Relaxed structures from a DFT study of the ligand transfer F* + In(CH3)3 → CH3* + InF(CH3)2, which hands CH3 to a top Si atom (originally bonded to 3 O and 1 F) on α-cristobalite SiO2(101) with 4.9 F per nm²

They can include metastable forms and reference structures, such as a clean host or a free molecule. Learned potentials proposed many of the starting structures, and made any amorphous part.

A slab (C3F8H17InO56Si32), relaxed in r2SCAN+rVV10 with the first 40 atoms held:
117
Lattice="12.8567 0 0 -2.0524 12.6918 0 0 0 25" pbc="T T F"
H 7.08 2.814 6
H 3.353 5.987 6
H -0.375 9.16 6
H 8.755 12.333 6
H 1.73 0.184 6.474
H 10.859 3.357 6.474
H 7.132 6.53 6.474
H 3.405 9.703 6.474
O 5.86 1.102 7.332
O 2.133 4.275 7.332
O 11.262 7.448 7.332
O 7.535 10.621 7.332
Si 6.589 2.542 7.355
Si 2.862 5.715 7.355
Si -0.866 8.888 7.355
Si 8.264 12.061 7.355
Si 2.254 0.295 7.843
O 9.267 0.518 7.774
Si 11.383 3.467 7.843
O 5.539 3.691 7.774
Si 7.656 6.64 7.843
O 1.812 6.864 7.774
Si 3.929 9.813 7.843
O 10.941 10.037 7.774
O 0 2.816 7.898
O 9.129 5.989 7.898
O 5.402 9.162 7.898
O 1.675 12.335 7.898
Si 5.232 0.017 8.345
O 2.383 1.84 8.29
Si 1.505 3.19 8.345
O 11.512 5.013 8.29
Si 10.634 6.363 8.345
O 7.785 8.186 8.29
Si 6.907 9.536 8.345
O 4.058 11.358 8.29
O 7.806 2.577 8.414
O 4.078 5.75 8.414
O 0.351 8.923 8.414
O 9.481 12.096 8.414
Si 9.104 1.719 8.847
Si 5.377 4.893 8.844
Si 1.649 8.065 8.845
Si 10.778 11.238 8.845
O 10.408 2.673 8.865
O 6.681 5.847 8.865
O 2.953 9.02 8.865
O -0.774 12.192 8.865
O 5.265 0.644 9.834
O 1.537 3.814 9.837
O 10.663 6.988 9.835
O 6.934 10.166 9.833
O 8.903 1.129 10.333
O 5.176 4.303 10.331
O 1.446 7.469 10.33
O 10.573 10.643 10.329
Si 4.705 0.359 11.318
O 0.227 2.1 11.306
Si 0.967 3.536 11.319
O 9.37 5.265 11.31
Si 10.103 6.705 11.322
O 5.627 8.45 11.301
Si 6.372 9.884 11.319
O 1.896 11.623 11.302
O 3.664 1.525 11.726
O -0.071 4.697 11.73
O 9.057 7.861 11.731
O 5.322 11.034 11.734
Si 9.504 1.271 11.829
Si 5.785 4.464 11.821
Si 2.05 7.622 11.822
Si -1.679 10.79 11.821
O 10.977 0.615 11.899
O 7.25 3.799 11.897
O 3.52 6.959 11.896
O -0.21 10.128 11.891
O 5.926 6.015 12.241
O 2.194 9.176 12.236
O -1.531 12.344 12.239
Si 12.486 0.988 12.308
O 9.642 2.822 12.258
Si 8.76 4.164 12.321
Si 5.027 7.345 12.306
Si 1.299 10.509 12.301
O 5.908 0.389 12.39
O 2.173 3.56 12.395
O 11.315 6.747 12.386
O 7.583 9.912 12.384
O 8.527 0.475 12.824
Si 3.5 2.738 12.772
O 4.783 3.697 12.822
Si -0.235 5.901 12.796
O 1.064 6.847 12.831
Si 8.891 9.067 12.793
O 10.189 10.017 12.827
Si 5.166 12.237 12.803
F 12.543 1.563 13.77
F 8.815 4.767 13.77
F 5.066 7.927 13.766
F 1.341 11.09 13.761
F 3.324 2.137 14.224
H 6.643 2.226 14.18
F -0.437 5.307 14.23
F 8.69 8.48 14.23
F 4.959 11.644 14.238
C 6.832 2.269 15.255
H 7.591 1.523 15.497
H 7.223 3.26 15.489
H 2.714 11.848 15.988
In 4.979 1.886 16.347
H 3.974 4.434 16.504
H 1.158 12.5 16.541
C 2.24 12.552 16.671
C 3.97 3.6 17.208
H 2.939 3.365 17.472
H 2.469 12.248 17.695
H 4.488 3.93 18.111

A slab (C3F8H17InO56Si32), relaxed in r2SCAN+rVV10 with the first 40 atoms held:
117
Lattice="12.8567 0 0 -2.0524 12.6918 0 0 0 25" pbc="T T F"
H 7.08 2.814 6
H 3.353 5.987 6
H -0.375 9.16 6
H 8.755 12.333 6
H 1.73 0.184 6.474
H 10.859 3.357 6.474
H 7.132 6.53 6.474
H 3.405 9.703 6.474
O 5.86 1.102 7.332
O 2.133 4.275 7.332
O 11.262 7.448 7.332
O 7.535 10.621 7.332
Si 6.589 2.542 7.355
Si 2.862 5.715 7.355
Si -0.866 8.888 7.355
Si 8.264 12.061 7.355
Si 2.254 0.295 7.843
O 9.267 0.518 7.774
Si 11.383 3.467 7.843
O 5.539 3.691 7.774
Si 7.656 6.64 7.843
O 1.812 6.864 7.774
Si 3.929 9.813 7.843
O 10.941 10.037 7.774
O 0 2.816 7.898
O 9.129 5.989 7.898
O 5.402 9.162 7.898
O 1.675 12.335 7.898
Si 5.232 0.017 8.345
O 2.383 1.84 8.29
Si 1.505 3.19 8.345
O 11.512 5.013 8.29
Si 10.634 6.363 8.345
O 7.785 8.186 8.29
Si 6.907 9.536 8.345
O 4.058 11.358 8.29
O 7.806 2.577 8.414
O 4.078 5.75 8.414
O 0.351 8.923 8.414
O 9.481 12.096 8.414
Si 9.104 1.718 8.847
Si 5.378 4.894 8.842
Si 1.649 8.064 8.847
Si 10.778 11.237 8.845
O 10.408 2.673 8.865
O 6.681 5.847 8.865
O 2.953 9.019 8.865
O -0.774 12.192 8.865
O 5.26 0.644 9.835
O 1.537 3.812 9.838
O 10.663 6.987 9.835
O 6.935 10.166 9.833
O 8.899 1.128 10.332
O 5.177 4.304 10.327
O 1.447 7.47 10.332
O 10.575 10.641 10.329
Si 4.703 0.34 11.317
O 0.227 2.086 11.295
Si 0.967 3.521 11.319
O 9.382 5.253 11.31
Si 10.109 6.696 11.323
O 5.641 8.429 11.286
Si 6.374 9.87 11.317
O 1.91 11.597 11.292
O 3.644 1.485 11.739
O -0.073 4.677 11.738
O 9.057 7.846 11.739
O 5.32 11.015 11.739
Si 9.5 1.261 11.829
Si 5.787 4.451 11.817
Si 2.053 7.61 11.826
Si -1.679 10.784 11.822
O 10.973 0.604 11.891
O 7.255 3.792 11.888
O 3.525 6.955 11.892
O -0.209 10.124 11.894
O -1.535 12.336 12.245
Si 12.482 0.98 12.301
O 9.642 2.81 12.264
Si 8.764 4.155 12.317
O 5.921 5.997 12.258
Si 5.033 7.337 12.305
O 2.189 9.161 12.255
Si 1.301 10.499 12.303
O 5.909 0.376 12.386
O 2.173 3.538 12.396
O 11.323 6.739 12.384
O 7.584 9.9 12.383
O 8.524 0.463 12.823
Si 3.498 2.712 12.771
O 4.793 3.652 12.797
Si -0.232 5.887 12.798
O 1.073 6.824 12.83
Si 8.892 9.056 12.796
O 10.191 10.005 12.826
Si 5.164 12.223 12.803
F 12.532 1.567 13.759
F 8.807 4.756 13.768
F 5.082 7.95 13.75
F 1.344 11.097 13.756
F 3.34 2.138 14.237
H 6.635 2.257 14.244
F -0.441 5.3 14.235
F 8.691 8.475 14.236
F 4.956 11.631 14.238
H 5.048 5.561 15.081
H 3.351 5.043 15.152
C 6.763 2.313 15.327
H 7.58 3.009 15.528
H 7.042 1.328 15.7
C 4.298 5.07 15.7
In 4.922 3.052 16.231
H 4.137 5.678 16.591
H 3.701 0.863 17.308
C 3.859 1.87 17.696
H 2.894 2.309 17.945
H 4.449 1.786 18.61

A slab (C3F8H17InO56Si32), relaxed in r2SCAN+rVV10 with the first 40 atoms held:
117
Lattice="12.8567 0 0 -2.0524 12.6918 0 0 0 25" pbc="T T F"
H 7.08 2.814 6
H 3.353 5.987 6
H -0.375 9.16 6
H 8.755 12.333 6
H 1.73 0.184 6.474
H 10.859 3.357 6.474
H 7.132 6.53 6.474
H 3.405 9.703 6.474
O 5.86 1.102 7.332
O 2.133 4.275 7.332
O 11.262 7.448 7.332
O 7.535 10.621 7.332
Si 6.589 2.542 7.355
Si 2.862 5.715 7.355
Si -0.866 8.888 7.355
Si 8.264 12.061 7.355
Si 2.254 0.295 7.843
O 9.267 0.518 7.774
Si 11.383 3.467 7.843
O 5.539 3.691 7.774
Si 7.656 6.64 7.843
O 1.812 6.864 7.774
Si 3.929 9.813 7.843
O 10.941 10.037 7.774
O 0 2.816 7.898
O 9.129 5.989 7.898
O 5.402 9.162 7.898
O 1.675 12.335 7.898
Si 5.232 0.017 8.345
O 2.383 1.84 8.29
Si 1.505 3.19 8.345
O 11.512 5.013 8.29
Si 10.634 6.363 8.345
O 7.785 8.186 8.29
Si 6.907 9.536 8.345
O 4.058 11.358 8.29
O 7.806 2.577 8.414
O 4.078 5.75 8.414
O 0.351 8.923 8.414
O 9.481 12.096 8.414
Si 9.104 1.718 8.846
Si 5.377 4.893 8.844
Si 1.649 8.065 8.845
Si 10.779 11.238 8.845
O 10.407 2.674 8.865
O 6.681 5.846 8.866
O 2.953 9.019 8.865
O -0.774 12.193 8.865
O 5.277 0.646 9.831
O 1.534 3.823 9.832
O 10.663 6.991 9.834
O 6.931 10.163 9.835
O 8.902 1.12 10.329
O 5.176 4.303 10.333
O 1.443 7.472 10.33
O 10.581 10.645 10.33
Si 4.714 0.382 11.318
O 0.229 2.125 11.32
Si 0.978 3.556 11.322
O 9.36 5.296 11.329
Si 10.11 6.728 11.327
O 5.641 8.463 11.336
Si 6.381 9.901 11.329
O 1.908 11.645 11.319
O 3.679 1.559 11.696
O -0.058 4.721 11.732
O 9.071 7.893 11.733
O 5.339 11.061 11.738
Si 9.512 1.278 11.819
Si 5.785 4.461 11.82
Si 2.054 7.633 11.819
Si -1.665 10.808 11.819
O 10.983 0.619 11.891
O 7.254 3.803 11.904
O 3.523 6.966 11.883
O -0.196 10.145 11.891
O 9.658 2.835 12.22
O 2.208 9.189 12.224
O -1.517 12.365 12.223
Si 12.49 1.001 12.307
Si 8.768 4.169 12.314
O 5.918 6.011 12.256
Si 5.023 7.349 12.32
Si 1.313 10.522 12.307
O 5.919 0.419 12.389
O 2.195 3.591 12.381
O 11.324 6.765 12.388
O 7.6 9.943 12.384
O 8.527 0.514 12.836
Si 3.496 2.737 12.783
O 4.798 3.692 12.842
Si -0.226 5.92 12.802
O 1.071 6.87 12.838
Si 8.907 9.098 12.797
O 10.206 10.045 12.834
Si 5.172 12.264 12.807
F 12.53 1.561 13.775
F 8.823 4.714 13.786
F 5.038 7.912 13.786
F 1.356 11.082 13.774
F 3.282 2.095 14.195
F -0.433 5.325 14.234
F 8.706 8.513 14.234
F 4.965 11.666 14.238
H 6.946 2.451 14.612
H 3.084 5.323 14.668
H 7.193 6.461 14.925
H 5.574 1.692 15.444
C 6.331 2.472 15.516
In 5.474 4.464 15.692
C 3.35 4.935 15.656
H 2.713 4.077 15.868
C 6.838 6.138 15.904
H 6.988 2.257 16.359
H 3.136 5.726 16.376
H 6.342 6.985 16.377
H 7.712 5.853 16.489

A slab (CF7H11O56Si32), relaxed in r2SCAN+rVV10 with the first 40 atoms held:
107
Lattice="12.8567 0 0 -2.0524 12.6918 0 0 0 25" pbc="T T F"
H 7.08 2.814 6
H 3.353 5.987 6
H -0.375 9.16 6
H 8.755 12.333 6
H 1.73 0.184 6.474
H 10.859 3.357 6.474
H 7.132 6.53 6.474
H 3.405 9.703 6.474
O 5.86 1.102 7.332
O 2.133 4.275 7.332
O 11.262 7.448 7.332
O 7.535 10.621 7.332
Si 6.589 2.542 7.355
Si 2.862 5.715 7.355
Si -0.866 8.888 7.355
Si 8.264 12.061 7.355
Si 2.254 0.295 7.843
O 9.267 0.518 7.774
Si 11.383 3.467 7.843
O 5.539 3.691 7.774
Si 7.656 6.64 7.843
O 1.812 6.864 7.774
Si 3.929 9.813 7.843
O 10.941 10.037 7.774
O 0 2.816 7.898
O 9.129 5.989 7.898
O 5.402 9.162 7.898
O 1.675 12.335 7.898
Si 5.232 0.017 8.345
O 2.383 1.84 8.29
Si 1.505 3.19 8.345
O 11.512 5.013 8.29
Si 10.634 6.363 8.345
O 7.785 8.186 8.29
Si 6.907 9.536 8.345
O 4.058 11.358 8.29
O 7.806 2.577 8.414
O 4.078 5.75 8.414
O 0.351 8.923 8.414
O 9.481 12.096 8.414
Si 9.104 1.72 8.844
Si 5.376 4.89 8.848
Si 1.649 8.065 8.845
Si 10.779 11.238 8.844
O 10.407 2.674 8.866
O 6.68 5.846 8.864
O 2.953 9.019 8.865
O -0.774 12.192 8.866
O 5.266 0.651 9.831
O 1.538 3.82 9.831
O 10.665 6.99 9.835
O 6.936 10.16 9.836
O 8.905 1.123 10.329
O 5.172 4.294 10.33
O 1.444 7.478 10.333
O 10.574 10.646 10.331
Si 4.696 0.376 11.316
O 0.235 2.108 11.306
Si 0.994 3.539 11.324
O 9.354 5.281 11.31
Si 10.107 6.711 11.322
O 5.649 8.445 11.326
Si 6.385 9.883 11.325
O 1.918 11.619 11.293
O 3.65 1.52 11.736
O -0.06 4.696 11.726
O 9.068 7.874 11.735
O 5.338 11.039 11.736
Si 9.507 1.28 11.821
Si 5.765 4.431 11.829
Si 2.053 7.626 11.823
Si -1.672 10.798 11.819
O 10.978 0.621 11.902
O 7.245 3.782 11.892
O 3.523 6.968 11.889
O -0.2 10.141 11.889
O 9.651 2.834 12.237
O 5.916 5.988 12.245
O -1.528 12.352 12.241
Si 12.49 0.997 12.3
Si 8.75 4.165 12.303
Si 5.034 7.328 12.311
O 2.195 9.178 12.251
Si 1.31 10.518 12.294
O 5.909 0.398 12.385
O 2.193 3.571 12.392
O 11.317 6.739 12.389
O 7.6 9.928 12.387
O 8.519 0.506 12.83
O 4.791 3.655 12.839
Si -0.226 5.896 12.79
O 1.068 6.85 12.833
Si 8.905 9.078 12.796
O 10.206 10.023 12.834
Si 5.168 12.25 12.789
Si 3.482 2.691 12.869
F 12.545 1.563 13.769
F 8.797 4.737 13.767
F 5.067 7.895 13.778
F 1.346 11.111 13.754
F -0.424 5.306 14.23
F 8.699 8.493 14.234
F 4.962 11.67 14.232
C 3.233 2.002 14.543
H 2.358 1.35 14.568
H 4.1 1.419 14.861
H 3.075 2.803 15.267
